Relaxed structures from a DFT study of an adlayer of CH3CH(CH2)CH3 on Al-terminated θ-CuAl2(001)

They can include metastable forms and reference structures, such as a clean host or a free molecule. Learned potentials proposed many of the starting structures, and made any amorphous part.

A slab (Al64C4Cu24H9), relaxed in rev-vdW-DF2 with the first 48 atoms held:
101
Lattice="12.0884 0 0 0 12.0884 0 0 0 27.5" pbc="T T F"
Al 3.979 0.957 6
Al 10.023 0.957 6
Al 0.957 2.065 6
Al 7.001 2.065 6
Al 5.088 3.979 6
Al 11.132 3.979 6
Al 2.065 5.088 6
Al 8.11 5.088 6
Al 3.979 7.001 6
Al 10.023 7.001 6
Al 0.957 8.11 6
Al 7.001 8.11 6
Al 5.088 10.023 6
Al 11.132 10.023 6
Al 2.065 11.132 6
Al 8.11 11.132 6
Cu 0 0 7.218
Cu 6.044 0 7.218
Cu 3.022 3.022 7.218
Cu 9.066 3.022 7.218
Cu 0 6.044 7.218
Cu 6.044 6.044 7.218
Cu 3.022 9.066 7.218
Cu 9.066 9.066 7.218
Al 2.065 0.957 8.435
Al 8.11 0.957 8.435
Al 5.088 2.065 8.435
Al 11.132 2.065 8.435
Al 0.957 3.979 8.435
Al 7.001 3.979 8.435
Al 3.979 5.088 8.435
Al 10.023 5.088 8.435
Al 2.065 7.001 8.435
Al 8.11 7.001 8.435
Al 5.088 8.11 8.435
Al 11.132 8.11 8.435
Al 0.957 10.023 8.435
Al 7.001 10.023 8.435
Al 3.979 11.132 8.435
Al 10.023 11.132 8.435
Cu 0 0 9.653
Cu 6.044 0 9.653
Cu 3.022 3.022 9.653
Cu 9.066 3.022 9.653
Cu 0 6.044 9.653
Cu 6.044 6.044 9.653
Cu 3.022 9.066 9.653
Cu 9.066 9.066 9.653
Al 3.966 0.956 10.817
Al 10.026 0.959 10.844
Al 0.954 2.095 10.77
Al 6.998 2.071 10.812
Al 5.103 3.96 10.801
Al 11.158 3.978 10.768
Al 8.134 5.095 10.811
Al 3.939 6.961 10.786
Al 10.024 6.986 10.82
Al 0.94 8.124 10.803
Al 6.99 8.119 10.819
Al 5.098 10.01 10.816
Al 11.139 10.02 10.811
Al 8.126 11.147 10.812
Al 2.075 11.154 10.809
Al 2.025 5.047 10.904
Cu 12.081 0.03 12.128
Cu 2.999 3.047 12.15
Cu 9.091 3.013 12.127
Cu 0.025 6.025 12.149
Cu 6.069 6.039 12.115
Cu 3.017 9.087 12.115
Cu 9.064 9.059 12.126
Cu 6.04 12.085 12.125
Al 11.358 2.298 12.975
Al 8.137 0.919 13.105
Al 2.082 0.96 13.092
Al 5.109 2.095 13.1
Al 6.988 3.935 13.092
Al 3.985 5.143 13.064
Al 10.042 5.087 13.109
Al 8.175 6.94 13.089
Al 2.124 7.003 13.066
Al 5.091 8.112 13.094
Al 11.166 8.138 13.098
Al 0.918 10.017 13.094
Al 6.95 9.972 13.088
Al 3.931 11.184 13.093
Al 9.992 11.155 13.107
Al 1.14 4.168 13.613
H 0.827 1.702 15.596
C 1.469 4.497 15.594
H 10.93 3.368 15.712
H 2.566 4.453 15.731
H 1.191 5.553 15.776
H 2.313 2.037 16.525
C 1.216 2.142 16.533
C 0.796 3.608 16.656
C 11.361 3.749 16.655
H 11.056 4.803 16.76
H 0.82 1.537 17.363
H 10.905 3.179 17.479
H 1.152 3.961 17.645

A slab (Al64C4Cu24H9), relaxed in rev-vdW-DF2 with the first 48 atoms held:
101
Lattice="12.0884 0 0 0 12.0884 0 0 0 27.5" pbc="T T F"
Al 3.979 0.957 6
Al 10.023 0.957 6
Al 0.957 2.065 6
Al 7.001 2.065 6
Al 5.088 3.979 6
Al 11.132 3.979 6
Al 2.065 5.088 6
Al 8.11 5.088 6
Al 3.979 7.001 6
Al 10.023 7.001 6
Al 0.957 8.11 6
Al 7.001 8.11 6
Al 5.088 10.023 6
Al 11.132 10.023 6
Al 2.065 11.132 6
Al 8.11 11.132 6
Cu 0 0 7.218
Cu 6.044 0 7.218
Cu 3.022 3.022 7.218
Cu 9.066 3.022 7.218
Cu 0 6.044 7.218
Cu 6.044 6.044 7.218
Cu 3.022 9.066 7.218
Cu 9.066 9.066 7.218
Al 2.065 0.957 8.435
Al 8.11 0.957 8.435
Al 5.088 2.065 8.435
Al 11.132 2.065 8.435
Al 0.957 3.979 8.435
Al 7.001 3.979 8.435
Al 3.979 5.088 8.435
Al 10.023 5.088 8.435
Al 2.065 7.001 8.435
Al 8.11 7.001 8.435
Al 5.088 8.11 8.435
Al 11.132 8.11 8.435
Al 0.957 10.023 8.435
Al 7.001 10.023 8.435
Al 3.979 11.132 8.435
Al 10.023 11.132 8.435
Cu 0 0 9.653
Cu 6.044 0 9.653
Cu 3.022 3.022 9.653
Cu 9.066 3.022 9.653
Cu 0 6.044 9.653
Cu 6.044 6.044 9.653
Cu 3.022 9.066 9.653
Cu 9.066 9.066 9.653
Al 3.946 0.923 10.784
Al 10.026 0.938 10.82
Al 0.941 2.081 10.801
Al 6.99 2.073 10.822
Al 5.096 3.967 10.82
Al 11.137 3.975 10.811
Al 2.071 5.114 10.809
Al 8.126 5.103 10.812
Al 3.962 7.003 10.819
Al 0.952 8.138 10.775
Al 7.002 8.116 10.81
Al 5.106 10.008 10.802
Al 11.158 10.021 10.78
Al 8.136 11.135 10.813
Al 10.027 7.006 10.851
Al 2.034 11.1 10.894
Cu 9.063 3.008 12.127
Cu 3.019 3.052 12.114
Cu 6.035 6.037 12.125
Cu 12.071 6.069 12.126
Cu 3.013 9.095 12.145
Cu 9.099 9.054 12.13
Cu 0.032 12.068 12.143
Cu 6.072 12.083 12.119
Al 11.359 8.33 13.014
Al 8.19 0.88 13.085
Al 2.13 0.967 13.063
Al 5.084 2.064 13.103
Al 11.17 2.088 13.097
Al 6.948 3.922 13.088
Al 0.916 3.969 13.093
Al 9.979 5.109 13.104
Al 3.905 5.166 13.084
Al 2.047 7.028 13.105
Al 8.128 6.965 13.108
Al 5.131 8.148 13.086
Al 7.003 9.987 13.1
Al 10.064 11.115 13.127
Al 3.989 11.194 13.069
Al 1.168 10.209 13.582
H 3.578 10.625 15.51
H 2.848 8.223 15.561
C 1.41 10.595 15.554
H 1.146 11.662 15.68
H 0.621 10.027 16.084
C 2.767 10.31 16.212
C 2.961 8.819 16.483
H 3.959 8.607 16.897
H 2.209 8.458 17.204
H 2.894 0.117 17.286
C 2.964 11.127 17.493
H 3.945 10.928 17.951
H 2.185 10.875 18.232

A slab (Al64C4Cu24H9), relaxed in rev-vdW-DF2 with the first 48 atoms held:
101
Lattice="12.0884 0 0 0 12.0884 0 0 0 27.5" pbc="T T F"
Al 3.979 0.957 6
Al 10.023 0.957 6
Al 0.957 2.065 6
Al 7.001 2.065 6
Al 5.088 3.979 6
Al 11.132 3.979 6
Al 2.065 5.088 6
Al 8.11 5.088 6
Al 3.979 7.001 6
Al 10.023 7.001 6
Al 0.957 8.11 6
Al 7.001 8.11 6
Al 5.088 10.023 6
Al 11.132 10.023 6
Al 2.065 11.132 6
Al 8.11 11.132 6
Cu 0 0 7.218
Cu 6.044 0 7.218
Cu 3.022 3.022 7.218
Cu 9.066 3.022 7.218
Cu 0 6.044 7.218
Cu 6.044 6.044 7.218
Cu 3.022 9.066 7.218
Cu 9.066 9.066 7.218
Al 2.065 0.957 8.435
Al 8.11 0.957 8.435
Al 5.088 2.065 8.435
Al 11.132 2.065 8.435
Al 0.957 3.979 8.435
Al 7.001 3.979 8.435
Al 3.979 5.088 8.435
Al 10.023 5.088 8.435
Al 2.065 7.001 8.435
Al 8.11 7.001 8.435
Al 5.088 8.11 8.435
Al 11.132 8.11 8.435
Al 0.957 10.023 8.435
Al 7.001 10.023 8.435
Al 3.979 11.132 8.435
Al 10.023 11.132 8.435
Cu 0 0 9.653
Cu 6.044 0 9.653
Cu 3.022 3.022 9.653
Cu 9.066 3.022 9.653
Cu 0 6.044 9.653
Cu 6.044 6.044 9.653
Cu 3.022 9.066 9.653
Cu 9.066 9.066 9.653
Al 3.96 0.937 10.797
Al 9.994 0.952 10.771
Al 0.932 2.073 10.81
Al 5.124 3.942 10.786
Al 11.131 3.963 10.814
Al 2.079 5.098 10.817
Al 8.124 5.099 10.806
Al 3.971 6.989 10.818
Al 10.015 6.997 10.808
Al 0.939 8.13 10.81
Al 6.995 8.132 10.815
Al 5.104 10.023 10.819
Al 2.065 11.137 10.811
Al 8.11 11.159 10.777
Al 7.035 2.027 10.896
Al 11.123 10.03 10.852
Cu 6.063 0.025 12.146
Cu 2.993 3.018 12.114
Cu 0.009 6.04 12.12
Cu 6.051 6.064 12.119
Cu 3.03 9.065 12.125
Cu 9.077 9.093 12.131
Cu 12.058 12.079 12.131
Cu 9.035 3.002 12.154
Al 9.79 11.367 13.001
Al 2.073 0.916 13.094
Al 5.069 2.115 13.064
Al 11.117 2.072 13.095
Al 0.892 3.924 13.088
Al 6.929 3.972 13.066
Al 3.975 5.089 13.097
Al 10.003 5.117 13.09
Al 2.118 6.953 13.086
Al 8.156 6.986 13.094
Al 11.168 8.13 13.105
Al 5.144 8.17 13.09
Al 0.931 9.986 13.106
Al 6.996 10.034 13.107
Al 3.952 11.166 13.097
Al 7.896 1.171 13.611
C 7.487 1.112 15.601
H 10.301 1.635 15.639
H 8.74 3.674 15.555
H 6.439 1.439 15.733
H 7.488 0.022 15.804
C 8.301 3.343 16.514
H 7.26 3.702 16.549
C 9.822 1.339 16.593
C 8.372 1.819 16.639
H 9.894 0.243 16.668
H 8.861 3.839 17.322
H 10.42 1.783 17.404
H 7.977 1.557 17.641

A slab (Al64C4Cu24H9), relaxed in rev-vdW-DF2 with the first 48 atoms held:
101
Lattice="12.0884 0 0 0 12.0884 0 0 0 27.5" pbc="T T F"
Al 3.979 0.957 6
Al 10.023 0.957 6
Al 0.957 2.065 6
Al 7.001 2.065 6
Al 5.088 3.979 6
Al 11.132 3.979 6
Al 2.065 5.088 6
Al 8.11 5.088 6
Al 3.979 7.001 6
Al 10.023 7.001 6
Al 0.957 8.11 6
Al 7.001 8.11 6
Al 5.088 10.023 6
Al 11.132 10.023 6
Al 2.065 11.132 6
Al 8.11 11.132 6
Cu 0 0 7.218
Cu 6.044 0 7.218
Cu 3.022 3.022 7.218
Cu 9.066 3.022 7.218
Cu 0 6.044 7.218
Cu 6.044 6.044 7.218
Cu 3.022 9.066 7.218
Cu 9.066 9.066 7.218
Al 2.065 0.957 8.435
Al 8.11 0.957 8.435
Al 5.088 2.065 8.435
Al 11.132 2.065 8.435
Al 0.957 3.979 8.435
Al 7.001 3.979 8.435
Al 3.979 5.088 8.435
Al 10.023 5.088 8.435
Al 2.065 7.001 8.435
Al 8.11 7.001 8.435
Al 5.088 8.11 8.435
Al 11.132 8.11 8.435
Al 0.957 10.023 8.435
Al 7.001 10.023 8.435
Al 3.979 11.132 8.435
Al 10.023 11.132 8.435
Cu 0 0 9.653
Cu 6.044 0 9.653
Cu 3.022 3.022 9.653
Cu 9.066 3.022 9.653
Cu 0 6.044 9.653
Cu 6.044 6.044 9.653
Cu 3.022 9.066 9.653
Cu 9.066 9.066 9.653
Al 3.945 0.923 10.785
Al 10.026 0.938 10.82
Al 0.941 2.081 10.801
Al 6.989 2.073 10.822
Al 5.096 3.967 10.821
Al 11.137 3.975 10.811
Al 2.071 5.114 10.809
Al 8.125 5.103 10.812
Al 3.961 7.003 10.819
Al 0.952 8.138 10.775
Al 7.001 8.117 10.81
Al 5.106 10.008 10.803
Al 11.158 10.021 10.78
Al 8.136 11.136 10.813
Al 10.027 7.006 10.851
Al 2.034 11.1 10.894
Cu 9.063 3.008 12.127
Cu 3.019 3.052 12.114
Cu 6.034 6.038 12.126
Cu 12.071 6.068 12.126
Cu 3.012 9.096 12.146
Cu 9.099 9.054 12.13
Cu 0.031 12.068 12.142
Cu 6.071 12.083 12.119
Al 11.358 8.33 13.013
Al 8.189 0.881 13.085
Al 2.129 0.968 13.064
Al 5.085 2.065 13.103
Al 11.169 2.088 13.098
Al 6.948 3.923 13.088
Al 0.916 3.969 13.093
Al 9.979 5.109 13.104
Al 3.905 5.167 13.084
Al 2.046 7.028 13.106
Al 8.128 6.965 13.107
Al 5.131 8.148 13.086
Al 7.003 9.988 13.1
Al 10.063 11.116 13.126
Al 3.988 11.195 13.07
Al 1.167 10.211 13.583
H 3.558 10.675 15.534
H 2.884 8.255 15.556
C 1.391 10.595 15.557
H 1.105 11.656 15.684
H 0.61 10.009 16.08
C 2.748 10.334 16.225
C 2.974 8.845 16.484
H 3.973 8.653 16.906
H 2.224 8.461 17.195
H 2.818 0.133 17.321
C 2.913 11.142 17.517
H 3.894 10.962 17.983
H 2.133 10.863 18.245

A slab (Al64C4Cu24H9), relaxed in rev-vdW-DF2 with the first 48 atoms held:
101
Lattice="12.0884 0 0 0 12.0884 0 0 0 27.5" pbc="T T F"
Al 3.979 0.957 6
Al 10.023 0.957 6
Al 0.957 2.065 6
Al 7.001 2.065 6
Al 5.088 3.979 6
Al 11.132 3.979 6
Al 2.065 5.088 6
Al 8.11 5.088 6
Al 3.979 7.001 6
Al 10.023 7.001 6
Al 0.957 8.11 6
Al 7.001 8.11 6
Al 5.088 10.023 6
Al 11.132 10.023 6
Al 2.065 11.132 6
Al 8.11 11.132 6
Cu 0 0 7.218
Cu 6.044 0 7.218
Cu 3.022 3.022 7.218
Cu 9.066 3.022 7.218
Cu 0 6.044 7.218
Cu 6.044 6.044 7.218
Cu 3.022 9.066 7.218
Cu 9.066 9.066 7.218
Al 2.065 0.957 8.435
Al 8.11 0.957 8.435
Al 5.088 2.065 8.435
Al 11.132 2.065 8.435
Al 0.957 3.979 8.435
Al 7.001 3.979 8.435
Al 3.979 5.088 8.435
Al 10.023 5.088 8.435
Al 2.065 7.001 8.435
Al 8.11 7.001 8.435
Al 5.088 8.11 8.435
Al 11.132 8.11 8.435
Al 0.957 10.023 8.435
Al 7.001 10.023 8.435
Al 3.979 11.132 8.435
Al 10.023 11.132 8.435
Cu 0 0 9.653
Cu 6.044 0 9.653
Cu 3.022 3.022 9.653
Cu 9.066 3.022 9.653
Cu 0 6.044 9.653
Cu 6.044 6.044 9.653
Cu 3.022 9.066 9.653
Cu 9.066 9.066 9.653
Al 3.955 0.948 10.809
Al 0.929 2.067 10.769
Al 6.986 2.083 10.802
Al 5.09 3.972 10.811
Al 11.133 3.951 10.769
Al 2.063 5.085 10.844
Al 8.123 5.087 10.819
Al 3.963 6.985 10.812
Al 10.015 6.977 10.81
Al 0.95 8.112 10.811
Al 6.991 8.121 10.818
Al 5.099 10.013 10.817
Al 11.149 10.008 10.802
Al 2.065 11.145 10.818
Al 8.149 11.172 10.786
Al 10.063 0.998 10.904
Cu 6.021 0.005 12.115
Cu 12.063 0.022 12.15
Cu 2.993 3.031 12.127
Cu 9.086 2.997 12.149
Cu 0.009 6.017 12.127
Cu 6.051 6.047 12.126
Cu 9.072 9.043 12.115
Cu 3.025 9.072 12.125
Al 0.727 3.75 12.974
Al 2.055 0.948 13.1
Al 8.105 0.9 13.066
Al 5.095 2.105 13.094
Al 6.974 3.945 13.098
Al 3.954 5.122 13.106
Al 10.018 5.074 13.103
Al 8.166 6.94 13.09
Al 2.1 6.975 13.106
Al 11.172 8.119 13.094
Al 5.138 8.16 13.088
Al 0.924 9.998 13.099
Al 6.998 10.02 13.094
Al 9.966 11.128 13.065
Al 3.921 11.186 13.091
Al 10.943 1.881 13.614
C 10.607 1.561 15.595
H 1.271 2.35 15.64
H 11.587 4.25 15.668
H 10.724 0.472 15.752
H 9.532 1.769 15.756
H 0.999 0.885 16.621
C 0.832 1.974 16.583
C 11.201 3.823 16.611
C 11.43 2.311 16.659
H 10.13 4.069 16.677
H 1.392 2.435 17.41
H 11.72 4.334 17.438
H 11.072 1.963 17.649

A slab (Al64C8Cu24H18), relaxed in rev-vdW-DF2 with the first 48 atoms held:
114
Lattice="12.0884 0 0 0 12.0884 0 0 0 27.5" pbc="T T F"
Al 3.979 0.957 6
Al 10.023 0.957 6
Al 0.957 2.065 6
Al 7.001 2.065 6
Al 5.088 3.979 6
Al 11.132 3.979 6
Al 2.065 5.088 6
Al 8.11 5.088 6
Al 3.979 7.001 6
Al 10.023 7.001 6
Al 0.957 8.11 6
Al 7.001 8.11 6
Al 5.088 10.023 6
Al 11.132 10.023 6
Al 2.065 11.132 6
Al 8.11 11.132 6
Cu 0 0 7.218
Cu 6.044 0 7.218
Cu 3.022 3.022 7.218
Cu 9.066 3.022 7.218
Cu 0 6.044 7.218
Cu 6.044 6.044 7.218
Cu 3.022 9.066 7.218
Cu 9.066 9.066 7.218
Al 2.065 0.957 8.435
Al 8.11 0.957 8.435
Al 5.088 2.065 8.435
Al 11.132 2.065 8.435
Al 0.957 3.979 8.435
Al 7.001 3.979 8.435
Al 3.979 5.088 8.435
Al 10.023 5.088 8.435
Al 2.065 7.001 8.435
Al 8.11 7.001 8.435
Al 5.088 8.11 8.435
Al 11.132 8.11 8.435
Al 0.957 10.023 8.435
Al 7.001 10.023 8.435
Al 3.979 11.132 8.435
Al 10.023 11.132 8.435
Cu 0 0 9.653
Cu 6.044 0 9.653
Cu 3.022 3.022 9.653
Cu 9.066 3.022 9.653
Cu 0 6.044 9.653
Cu 6.044 6.044 9.653
Cu 3.022 9.066 9.653
Cu 9.066 9.066 9.653
Al 3.966 0.939 10.805
Al 9.999 0.963 10.766
Al 0.927 2.079 10.806
Al 5.13 3.951 10.79
Al 2.067 5.093 10.815
Al 8.116 5.116 10.759
Al 3.966 6.983 10.805
Al 9.999 7.007 10.766
Al 0.927 8.123 10.806
Al 5.13 9.995 10.79
Al 2.067 11.137 10.815
Al 8.116 11.16 10.759
Al 7.048 2.04 10.901
Al 11.113 3.979 10.851
Al 7.048 8.084 10.901
Al 11.113 10.024 10.851
Cu 6.071 0.049 12.139
Cu 3.006 3.015 12.116
Cu 12.062 6.029 12.129
Cu 6.071 6.094 12.139
Cu 3.006 9.059 12.116
Cu 12.062 12.073 12.129
Cu 9.051 3.03 12.154
Cu 9.051 9.074 12.154
Al 9.786 5.324 12.978
Al 9.786 11.368 12.979
Al 2.094 0.898 13.083
Al 11.12 2.065 13.106
Al 5.109 2.154 13.056
Al 0.898 3.914 13.097
Al 6.972 4.025 13.075
Al 3.979 5.097 13.093
Al 2.094 6.942 13.083
Al 11.12 8.109 13.106
Al 5.109 8.198 13.056
Al 0.898 9.959 13.097
Al 6.972 10.069 13.075
Al 3.979 11.141 13.093
Al 7.929 1.173 13.623
Al 7.929 7.217 13.623
C 7.553 1.461 15.601
H 10.355 6.9 15.649
C 7.553 7.504 15.601
H 10.353 0.85 15.651
H 8.712 4.897 15.707
H 8.704 10.939 15.706
H 6.499 1.158 15.75
H 7.572 2.554 15.761
H 6.5 7.197 15.751
H 7.568 8.597 15.761
C 9.892 1.221 16.585
H 9.987 2.318 16.594
C 9.894 7.271 16.583
H 9.986 8.369 16.591
C 8.302 11.35 16.65
C 8.428 0.786 16.674
H 7.258 4.988 16.734
C 8.309 5.308 16.651
C 8.431 6.832 16.674
H 7.25 11.033 16.731
H 10.485 0.818 17.421
H 10.488 6.872 17.419
H 8.872 4.845 17.478
H 8.863 10.885 17.477
H 8.051 1.126 17.66
H 8.053 7.172 17.66

A slab (Al64C8Cu24H18), relaxed in rev-vdW-DF2 with the first 48 atoms held:
114
Lattice="12.0884 0 0 0 12.0884 0 0 0 27.5" pbc="T T F"
Al 3.979 0.957 6
Al 10.023 0.957 6
Al 0.957 2.065 6
Al 7.001 2.065 6
Al 5.088 3.979 6
Al 11.132 3.979 6
Al 2.065 5.088 6
Al 8.11 5.088 6
Al 3.979 7.001 6
Al 10.023 7.001 6
Al 0.957 8.11 6
Al 7.001 8.11 6
Al 5.088 10.023 6
Al 11.132 10.023 6
Al 2.065 11.132 6
Al 8.11 11.132 6
Cu 0 0 7.218
Cu 6.044 0 7.218
Cu 3.022 3.022 7.218
Cu 9.066 3.022 7.218
Cu 0 6.044 7.218
Cu 6.044 6.044 7.218
Cu 3.022 9.066 7.218
Cu 9.066 9.066 7.218
Al 2.065 0.957 8.435
Al 8.11 0.957 8.435
Al 5.088 2.065 8.435
Al 11.132 2.065 8.435
Al 0.957 3.979 8.435
Al 7.001 3.979 8.435
Al 3.979 5.088 8.435
Al 10.023 5.088 8.435
Al 2.065 7.001 8.435
Al 8.11 7.001 8.435
Al 5.088 8.11 8.435
Al 11.132 8.11 8.435
Al 0.957 10.023 8.435
Al 7.001 10.023 8.435
Al 3.979 11.132 8.435
Al 10.023 11.132 8.435
Cu 0 0 9.653
Cu 6.044 0 9.653
Cu 3.022 3.022 9.653
Cu 9.066 3.022 9.653
Cu 0 6.044 9.653
Cu 6.044 6.044 9.653
Cu 3.022 9.066 9.653
Cu 9.066 9.066 9.653
Al 10.008 0.936 10.802
Al 3.954 0.96 10.762
Al 6.969 2.078 10.805
Al 11.175 3.952 10.79
Al 2.07 5.116 10.776
Al 8.112 5.09 10.815
Al 3.956 7.002 10.765
Al 10.009 6.983 10.803
Al 6.969 8.119 10.808
Al 11.171 9.999 10.793
Al 8.108 11.133 10.82
Al 2.068 11.161 10.764
Al 1.002 2.043 10.898
Al 5.064 3.98 10.858
Al 0.995 8.089 10.891
Al 5.064 10.018 10.855
Cu 0.029 0.05 12.14
Cu 9.049 3.014 12.114
Cu 6.028 6.02 12.125
Cu 0.024 6.092 12.137
Cu 3.003 9.075 12.149
Cu 9.044 9.061 12.119
Cu 6.021 12.062 12.129
Cu 3.007 3.034 12.159
Al 3.759 5.331 13.007
Al 3.745 11.372 12.984
Al 8.137 0.897 13.084
Al 5.074 2.052 13.104
Al 11.147 2.151 13.055
Al 6.939 3.903 13.095
Al 0.923 4.019 13.086
Al 10.027 5.092 13.096
Al 8.144 6.938 13.083
Al 5.049 8.067 13.128
Al 11.145 8.197 13.059
Al 6.914 9.928 13.09
Al 0.926 10.068 13.083
Al 10.025 11.143 13.096
Al 1.881 1.195 13.615
Al 1.861 7.245 13.588
H 3.327 9.4 15.433
H 3.102 3.485 15.545
C 1.487 1.141 15.606
H 4.36 1.226 15.639
C 1.573 7.24 15.585
H 1.341 0.057 15.79
H 0.498 1.608 15.762
H 1.215 6.21 15.781
H 0.741 7.911 15.869
H 3.668 6.986 16.059
C 2.638 3.22 16.512
C 2.795 7.54 16.466
C 3.135 9.033 16.455
C 3.84 1.009 16.591
C 2.478 1.704 16.639
H 1.663 3.731 16.566
H 3.742 12.003 16.669
H 2.294 9.618 16.865
H 4.027 9.249 17.064
H 3.279 3.625 17.31
H 4.494 1.357 17.405
H 2.052 1.505 17.643
H 2.364 5.981 17.937
C 2.576 7.06 17.905
H 1.718 7.585 18.356
H 3.46 7.255 18.534

A slab (Al64C8Cu24H18), relaxed in rev-vdW-DF2 with the first 48 atoms held:
114
Lattice="12.0884 0 0 0 12.0884 0 0 0 27.5" pbc="T T F"
Al 3.979 0.957 6
Al 10.023 0.957 6
Al 0.957 2.065 6
Al 7.001 2.065 6
Al 5.088 3.979 6
Al 11.132 3.979 6
Al 2.065 5.088 6
Al 8.11 5.088 6
Al 3.979 7.001 6
Al 10.023 7.001 6
Al 0.957 8.11 6
Al 7.001 8.11 6
Al 5.088 10.023 6
Al 11.132 10.023 6
Al 2.065 11.132 6
Al 8.11 11.132 6
Cu 0 0 7.218
Cu 6.044 0 7.218
Cu 3.022 3.022 7.218
Cu 9.066 3.022 7.218
Cu 0 6.044 7.218
Cu 6.044 6.044 7.218
Cu 3.022 9.066 7.218
Cu 9.066 9.066 7.218
Al 2.065 0.957 8.435
Al 8.11 0.957 8.435
Al 5.088 2.065 8.435
Al 11.132 2.065 8.435
Al 0.957 3.979 8.435
Al 7.001 3.979 8.435
Al 3.979 5.088 8.435
Al 10.023 5.088 8.435
Al 2.065 7.001 8.435
Al 8.11 7.001 8.435
Al 5.088 8.11 8.435
Al 11.132 8.11 8.435
Al 0.957 10.023 8.435
Al 7.001 10.023 8.435
Al 3.979 11.132 8.435
Al 10.023 11.132 8.435
Cu 0 0 9.653
Cu 6.044 0 9.653
Cu 3.022 3.022 9.653
Cu 9.066 3.022 9.653
Cu 0 6.044 9.653
Cu 6.044 6.044 9.653
Cu 3.022 9.066 9.653
Cu 9.066 9.066 9.653
Al 3.974 0.955 10.815
Al 10.018 0.955 10.815
Al 0.943 2.095 10.806
Al 6.987 2.095 10.806
Al 2.059 5.112 10.766
Al 8.104 5.112 10.766
Al 3.95 6.994 10.759
Al 9.995 6.994 10.759
Al 5.115 9.98 10.79
Al 11.16 9.98 10.79
Al 2.083 11.144 10.805
Al 8.127 11.144 10.806
Al 5.087 3.997 10.851
Al 11.131 3.997 10.851
Al 0.982 8.062 10.901
Al 7.026 8.062 10.901
Cu 0.007 0.016 12.116
Cu 6.051 0.016 12.116
Cu 3.038 3.048 12.129
Cu 9.082 3.048 12.129
Cu 2.973 9.04 12.139
Cu 9.017 9.039 12.14
Cu 6.037 6.059 12.154
Cu 12.082 6.06 12.155
Al 3.743 5.324 12.978
Al 9.788 5.324 12.978
Al 2.124 0.928 13.083
Al 8.168 0.928 13.083
Al 5.152 2.123 13.097
Al 11.196 2.123 13.097
Al 0.957 3.989 13.105
Al 7.001 3.99 13.106
Al 5.041 8.137 13.076
Al 11.086 8.138 13.076
Al 0.868 10.001 13.057
Al 6.911 10.001 13.057
Al 3.969 11.131 13.093
Al 10.013 11.131 13.093
Al 1.851 7.182 13.624
Al 7.894 7.179 13.623
H 2.145 4.747 15.643
H 8.23 4.752 15.647
C 7.602 7.549 15.602
C 1.571 7.558 15.603
H 4.165 6.368 15.714
H 10.219 6.413 15.706
H 6.509 7.523 15.76
H 0.478 7.561 15.763
H 1.896 8.606 15.754
H 7.898 8.605 15.754
H 0.673 5.131 16.574
H 6.758 5.108 16.59
C 1.772 5.21 16.576
C 7.855 5.21 16.582
C 2.228 6.668 16.674
C 8.281 6.677 16.674
C 3.754 6.769 16.659
C 9.805 6.811 16.651
H 4.087 7.816 16.75
H 10.115 7.865 16.735
H 2.158 4.608 17.413
H 8.26 4.619 17.418
H 4.205 6.196 17.484
H 10.272 6.251 17.477
H 1.889 7.044 17.661
H 7.938 7.05 17.66
